Relaxed structures from a DFT study of Sc-Si divacancy in ScSi (Cmcm)

They can include metastable forms and reference structures, such as a clean host or a free molecule. Learned potentials proposed many of the starting structures, and made any amorphous part.

A periodic cell (47 Sc and 47 Si atoms), relaxed in r2SCAN:
94
Lattice="-7.9832 9.8915 0 7.9832 9.8915 0 7.9832 0 -10.9901" pbc="T T T"
Sc 7.995 1.372 -10.089
Si 7.98 4.15 -10.076
Si 3.993 4.15 -10.076
Sc 5.987 6.349 -10.067
Sc 9.971 6.322 -10.085
Si 2.011 9.095 -10.078
Si 9.963 9.095 -10.078
Si 13.97 9.091 -10.087
Si 5.987 9.198 -10.106
Sc 11.962 11.264 -10.089
Si 4.05 14.048 -10.109
Si 7.924 14.048 -10.108
Sc 5.987 16.176 -10.088
Sc 9.986 16.214 -10.085
Sc 4.005 11.272 -10.022
Sc 7.969 11.272 -10.021
Si 5.987 0.79 -8.262
Sc 0.005 8.505 -8.264
Sc 11.969 8.505 -8.264
Sc 2.004 13.459 -8.262
Sc 9.969 13.459 -8.262
Si 3.981 15.62 -8.254
Si 7.992 15.62 -8.254
Sc 5.987 3.567 -8.248
Si 3.99 5.741 -8.243
Si 7.984 5.742 -8.243
Sc 4.022 8.514 -8.243
Sc 7.952 8.515 -8.243
Si 2 10.683 -8.242
Si 5.987 10.686 -8.224
Si 9.974 10.683 -8.242
Sc 5.987 13.46 -8.217
Si -1.996 9.074 -6.455
Sc 3.99 1.368 -6.422
Si 3.985 4.143 -6.416
Si 7.989 4.143 -6.416
Sc 1.995 6.315 -6.412
Sc 5.987 6.316 -6.405
Si 1.995 9.084 -6.412
Si 5.987 9.074 -6.37
Si 9.979 9.084 -6.412
Sc 0 11.259 -6.422
Sc 3.99 11.259 -6.402
Sc 7.984 11.259 -6.402
Si 3.985 14.035 -6.409
Si 7.989 14.035 -6.409
Sc 1.995 16.206 -6.412
Sc 5.987 16.207 -6.42
Sc 2.004 3.567 -4.563
Sc 5.987 3.569 -4.608
Si 0 5.742 -4.582
Si 3.981 5.728 -4.571
Sc -0.031 8.515 -4.581
Sc 3.986 8.505 -4.56
Sc 7.988 8.505 -4.56
Si -1.996 10.686 -4.6
Si 1.99 10.683 -4.582
Si 5.987 10.681 -4.562
Si 9.983 10.683 -4.582
Sc 1.986 13.459 -4.563
Sc 5.987 13.459 -4.577
Si 0.009 15.62 -4.571
Si 3.99 15.633 -4.581
Sc 4.022 18.406 -4.581
Sc -1.996 6.349 -2.757
Sc -3.979 11.272 -2.803
Sc -0.014 11.272 -2.803
Si -0.003 4.15 -2.748
Si 4.05 4.156 -2.716
Sc 1.988 6.322 -2.74
Sc 5.987 6.284 -2.737
Si 1.98 9.095 -2.746
Si 5.987 9.091 -2.737
Si -1.996 9.198 -2.718
Sc 3.978 11.264 -2.736
Sc 7.995 11.264 -2.736
Si -0.059 14.048 -2.716
Si 3.993 14.041 -2.748
Sc 2.003 16.214 -2.74
Si 2.011 18.986 -2.746
Sc -1.996 3.57 -0.917
Sc 1.983 3.576 -0.917
Si 3.991 5.737 -0.917
Si -0.013 5.753 -0.917
Sc -3.957 8.528 -0.917
Sc -0.036 8.528 -0.917
Sc 3.978 8.506 -0.917
Si -5.917 10.703 -0.917
Si 1.924 10.703 -0.917
Si 5.987 10.682 -0.917
Sc 2.007 13.467 -0.917
Si -0.001 15.629 -0.917
Si 4.003 15.644 -0.917
Sc 0.012 18.398 -0.917

A periodic cell (47 Sc and 47 Si atoms), relaxed in r2SCAN:
94
Lattice="-7.9832 9.8915 0 7.9832 9.8915 0 7.9832 0 -10.9901" pbc="T T T"
Sc 7.979 1.369 -10.079
Si 7.98 4.145 -10.073
Sc 5.982 6.316 -10.067
Sc 9.985 6.323 -10.08
Si 1.996 9.09 -10.081
Si 5.988 9.092 -10.078
Si 9.97 9.1 -10.081
Si 13.97 9.074 -10.078
Sc 7.967 11.24 -10.065
Sc 4.007 11.276 -10.076
Sc 11.962 11.271 -10.079
Si 4.096 14.047 -10.103
Si 11.925 14.039 -10.075
Sc 6.035 16.155 -10.092
Sc 9.953 16.197 -10.079
Si 5.985 0.785 -8.252
Sc 5.972 3.566 -8.253
Si 7.984 5.738 -8.25
Si 1.999 10.687 -8.251
Si 5.988 10.702 -8.254
Sc 2.013 13.465 -8.264
Si 3.994 15.628 -8.252
Si 7.983 15.553 -8.262
Si 3.983 5.746 -8.243
Sc 0.001 8.491 -8.245
Sc 3.988 8.518 -8.244
Sc 7.981 8.516 -8.24
Sc 11.976 8.506 -8.248
Si 9.966 10.691 -8.248
Sc 5.993 13.464 -8.165
Sc 9.967 13.461 -8.202
Sc 3.988 1.376 -6.426
Si 7.987 4.145 -6.425
Si 3.986 4.154 -6.407
Sc 1.968 6.32 -6.422
Sc 5.986 6.324 -6.43
Si -1.996 9.088 -6.417
Si 1.995 9.096 -6.412
Si 5.985 9.09 -6.41
Si 9.982 9.096 -6.415
Sc -0.002 11.261 -6.424
Sc 3.989 11.267 -6.412
Sc 7.982 11.272 -6.421
Si 3.983 14.043 -6.407
Si 7.992 14.042 -6.39
Sc 1.998 16.212 -6.426
Sc 6.012 16.212 -6.405
Sc 2.006 3.578 -4.561
Sc 5.988 3.578 -4.609
Si 0.006 5.746 -4.551
Si 3.986 5.742 -4.567
Sc -0.001 8.524 -4.567
Sc 3.988 8.515 -4.574
Sc 7.984 8.52 -4.596
Si -1.999 10.7 -4.577
Si 1.988 10.691 -4.58
Si 5.985 10.685 -4.579
Si 9.984 10.696 -4.58
Sc 1.985 13.468 -4.57
Sc 5.989 13.461 -4.583
Si 0.006 15.621 -4.599
Si 3.992 15.646 -4.584
Sc 3.994 18.417 -4.58
Si 5.987 9.091 -2.751
Sc -0.012 11.276 -2.758
Si 3.996 14.046 -2.76
Sc 1.991 16.229 -2.759
Si 2 19.003 -2.75
Si -0.001 4.149 -2.738
Si 4.047 4.171 -2.72
Sc -1.994 6.322 -2.748
Sc 1.993 6.329 -2.726
Sc 6.016 6.287 -2.715
Si -1.996 9.101 -2.746
Si 1.991 9.104 -2.742
Sc -3.985 11.278 -2.747
Sc 3.989 11.27 -2.743
Sc 7.981 11.266 -2.743
Si -0.052 14.068 -2.722
Sc 2.008 13.486 -0.972
Sc -2.009 3.568 -0.908
Sc 1.988 3.579 -0.91
Si -0.008 5.741 -0.906
Si 4.001 5.74 -0.912
Sc -3.989 8.517 -0.92
Sc -0.006 8.516 -0.917
Sc 3.99 8.508 -0.917
Si -5.98 10.698 -0.914
Si -1.992 10.681 -0.913
Si 1.97 10.717 -0.916
Si 5.983 10.68 -0.915
Si 0.055 15.606 -0.924
Si 3.994 15.639 -0.918
Sc 0.001 18.384 -0.923

A periodic cell (47 Sc and 47 Si atoms), relaxed in r2SCAN:
94
Lattice="-7.9832 9.8915 0 7.9832 9.8915 0 7.9832 0 -10.9901" pbc="T T T"
Sc 7.985 1.368 -10.079
Si 3.997 4.147 -10.083
Si 7.991 4.14 -10.072
Sc 6.004 6.315 -10.078
Si 2.003 9.103 -10.085
Si 5.991 9.094 -10.08
Si 9.984 9.09 -10.078
Si 13.963 9.073 -10.076
Sc 4.008 11.304 -10.076
Sc 7.977 11.269 -10.081
Sc 11.977 11.261 -10.079
Si 4 14.133 -10.104
Si 7.928 14.052 -10.111
Sc 5.953 16.16 -10.079
Sc 9.978 16.215 -10.095
Sc 9.999 6.317 -10.04
Sc 5.989 3.564 -8.251
Si 3.991 5.741 -8.259
Sc 0.002 8.506 -8.257
Si 5.989 10.694 -8.253
Sc 9.969 13.465 -8.274
Si 7.98 15.622 -8.259
Si 5.991 0.785 -8.25
Si 7.987 5.736 -8.238
Sc 3.995 8.519 -8.248
Sc 7.985 8.514 -8.249
Sc 11.974 8.505 -8.248
Si 2.003 10.684 -8.248
Si 9.973 10.69 -8.249
Sc 2.022 13.462 -8.248
Sc 5.955 13.47 -8.242
Si 3.977 15.622 -8.23
Sc 3.993 1.369 -6.429
Si 3.985 4.148 -6.446
Si 7.985 4.14 -6.406
Sc 1.994 6.322 -6.424
Sc 5.984 6.322 -6.422
Si -1.993 9.086 -6.416
Si 1.995 9.095 -6.415
Si 5.99 9.086 -6.409
Si 9.978 9.095 -6.41
Sc 0.001 11.261 -6.418
Sc 3.993 11.26 -6.396
Sc 7.984 11.261 -6.407
Si 3.985 14.04 -6.38
Si 7.985 14.032 -6.42
Sc 1.994 16.214 -6.401
Sc 5.984 16.214 -6.403
Sc 2.022 3.57 -4.577
Sc 5.955 3.578 -4.584
Si 0.004 5.737 -4.587
Si 3.977 5.73 -4.596
Sc 0.002 8.514 -4.576
Sc 3.99 8.505 -4.577
Sc 7.985 8.506 -4.569
Si -1.994 10.694 -4.572
Si 1.989 10.69 -4.576
Si 5.991 10.677 -4.575
Si 9.986 10.684 -4.577
Sc 1.986 13.466 -4.552
Sc 5.989 13.456 -4.575
Si -0.003 15.622 -4.566
Si 3.991 15.632 -4.566
Sc 3.995 18.41 -4.577
Si 0.007 4.14 -2.754
Sc 2.016 6.317 -2.785
Si 4.001 4.242 -2.722
Sc -1.979 6.315 -2.747
Sc 5.954 6.269 -2.747
Si -1.992 9.094 -2.745
Si 2.001 9.09 -2.748
Si 5.98 9.073 -2.749
Sc -3.976 11.304 -2.749
Sc -0.006 11.269 -2.744
Sc 3.994 11.261 -2.746
Sc 7.985 11.26 -2.747
Si 3.997 14.039 -2.742
Si -0.055 14.053 -2.714
Sc 1.995 16.215 -2.73
Si 2.003 18.995 -2.74
Sc -1.985 3.561 -0.918
Sc 2.014 3.595 -0.918
Si 0.051 5.74 -0.918
Sc -3.982 8.517 -0.918
Sc 0.01 8.504 -0.918
Sc 3.988 8.543 -0.918
Si -5.973 10.71 -0.918
Si -1.991 10.672 -0.917
Si 1.995 10.693 -0.917
Si 5.987 10.675 -0.917
Sc 2.014 13.467 -0.918
Si -0.03 15.632 -0.918
Si 4.009 15.632 -0.918
Sc -0.008 18.388 -0.917

A periodic cell (47 Sc and 47 Si atoms), relaxed in r2SCAN:
94
Lattice="-7.9832 9.8915 0 7.9832 9.8915 0 7.9832 0 -10.9901" pbc="T T T"
Sc 7.996 1.371 -10.091
Si 7.969 4.154 -10.068
Sc 9.946 6.346 -10.062
Sc 5.979 6.352 -10.074
Si 2.024 9.099 -10.083
Si 9.935 9.117 -10.085
Si 13.969 9.069 -10.089
Si 5.986 9.186 -10.113
Sc 4.064 11.319 -10.085
Sc 7.869 11.307 -10.115
Sc 11.943 11.274 -10.091
Si 11.933 14.045 -10.071
Si 4.06 14.08 -10.08
Sc 6.031 16.141 -10.091
Sc 9.969 16.207 -10.067
Si 5.984 0.787 -8.276
Sc 5.972 3.566 -8.254
Sc 0.015 8.488 -8.273
Sc 4.025 8.525 -8.252
Sc 11.954 8.515 -8.275
Si 2.02 10.691 -8.262
Si 9.929 10.709 -8.268
Sc 2.007 13.468 -8.264
Si 7.991 15.539 -8.267
Si 7.967 5.744 -8.24
Si 3.992 5.751 -8.234
Sc 7.94 8.53 -8.248
Si 5.99 10.701 -8.239
Sc 5.981 13.464 -8.155
Sc 9.968 13.463 -8.203
Si 3.976 15.638 -8.245
Si -1.997 9.076 -6.467
Sc 3.984 1.371 -6.443
Si 7.977 4.147 -6.423
Si 3.995 4.151 -6.402
Sc 1.98 6.312 -6.41
Sc 5.98 6.324 -6.406
Si 2.003 9.091 -6.421
Si 5.983 9.084 -6.376
Si 9.971 9.102 -6.426
Sc 0.003 11.257 -6.438
Sc 3.99 11.268 -6.407
Sc 7.98 11.274 -6.41
Si 3.975 14.045 -6.403
Si 7.997 14.037 -6.381
Sc 1.981 16.216 -6.412
Sc 6.014 16.197 -6.43
Sc 5.997 3.549 -4.575
Si 0.006 5.741 -4.551
Si 7.969 5.742 -4.599
Sc -0.023 8.509 -4.587
Sc 3.986 8.508 -4.557
Sc 7.987 8.523 -4.576
Si -1.996 10.641 -4.643
Si 1.982 10.68 -4.583
Si 5.984 10.679 -4.559
Si 10.001 10.692 -4.575
Sc 1.98 13.449 -4.574
Sc 5.987 13.459 -4.577
Si 3.99 15.645 -4.584
Sc 4.014 18.406 -4.599
Sc 2.033 3.563 -4.538
Si 4.008 5.733 -4.547
Sc -1.998 6.335 -2.751
Si 1.973 9.094 -2.751
Sc -3.901 11.284 -2.762
Sc -0.066 11.284 -2.787
Si 3.989 14.044 -2.755
Sc 1.987 16.225 -2.753
Si 2.02 18.998 -2.757
Si 0.007 4.148 -2.733
Si 4.039 4.151 -2.666
Sc 6.023 6.244 -2.655
Sc 1.997 6.324 -2.72
Si -1.998 9.142 -2.748
Si 5.986 9.082 -2.736
Sc 3.973 11.268 -2.734
Sc 7.995 11.265 -2.733
Si 0.025 14.058 -2.75
Si -1.886 13.056 -1.642
Sc 2.008 13.469 -0.951
Sc -2.009 3.569 -0.91
Sc 1.981 3.578 -0.886
Si -0.018 5.745 -0.907
Si 3.958 5.796 -0.868
Sc -3.957 8.519 -0.926
Sc -0.046 8.524 -0.926
Sc 3.967 8.522 -0.912
Si -5.909 10.7 -0.921
Si 1.901 10.71 -0.926
Si 5.983 10.674 -0.915
Si 0.081 15.639 -0.9
Si 3.994 15.641 -0.917
Sc 0.021 18.393 -0.918
